Relaxed crystal structures

Zr4HCl4 (R3m), relaxed in r2SCAN+rVV10:
{"group": "R3m", "cell": {"a": 3.4, "c": 54.393}, "sites": [["Zr", "3a", 0, 0, 0], ["Zr", "3a", 0, 0, 0.2133], ["Zr", "3a", 0, 0, 0.497], ["Zr", "3a", 0, 0, 0.7104], ["H", "3a", 0, 0, 0.1757], ["Cl", "3a", 0, 0, 0.3012], ["Cl", "3a", 0, 0, 0.4092], ["Cl", "3a", 0, 0, 0.7989], ["Cl", "3a", 0, 0, 0.9116]]}

ZrCl2F (Cmcm), relaxed in r2SCAN+rVV10:
{"group": "Cmcm", "cell": {"a": 11.759, "b": 5.425, "c": 5.81}, "sites": [["Zr", "4a", 0, 0, 0], ["F", "4c", 0, 0.2851, 0.25], ["Cl", "8g", 0.1517, 0.7985, 0.25]]}

ZrHCl2 (Cmcm), relaxed in r2SCAN+rVV10:
{"group": "Cmcm", "cell": {"a": 11.792, "b": 5.292, "c": 5.843}, "sites": [["Zr", "4a", 0, 0, 0], ["H", "4c", 0, 0.2662, 0.25], ["Cl", "8g", 0.1472, 0.7843, 0.25]]}

HfZrCl6 (P-31m), relaxed in r2SCAN+rVV10:
{"group": "P-31m", "cell": {"a": 6.332, "c": 5.967}, "sites": [["Zr", "1a", 0, 0, 0], ["Hf", "1b", 0, 0, 0.5], ["Cl", "6k", 0.3228, 0, 0.2556]]}

ZrSCl (P3m1), relaxed in r2SCAN+rVV10:
{"group": "P3m1", "cell": {"a": 3.56, "c": 6.066}, "sites": [["Zr", "1a", 0, 0, 0], ["S", "1b", "1/3", "2/3", 0.2417], ["Cl", "1c", "2/3", "1/3", 0.7248]]}

ZrCl3 (P63/mcm), relaxed in rVV10:
{"group": "P6_3/mcm", "cell": {"a": 6.313, "c": 6.096}, "sites": [["Zr", "2b", 0, 0, 0], ["Cl", "6g", 0.3279, 0, 0.25]]}
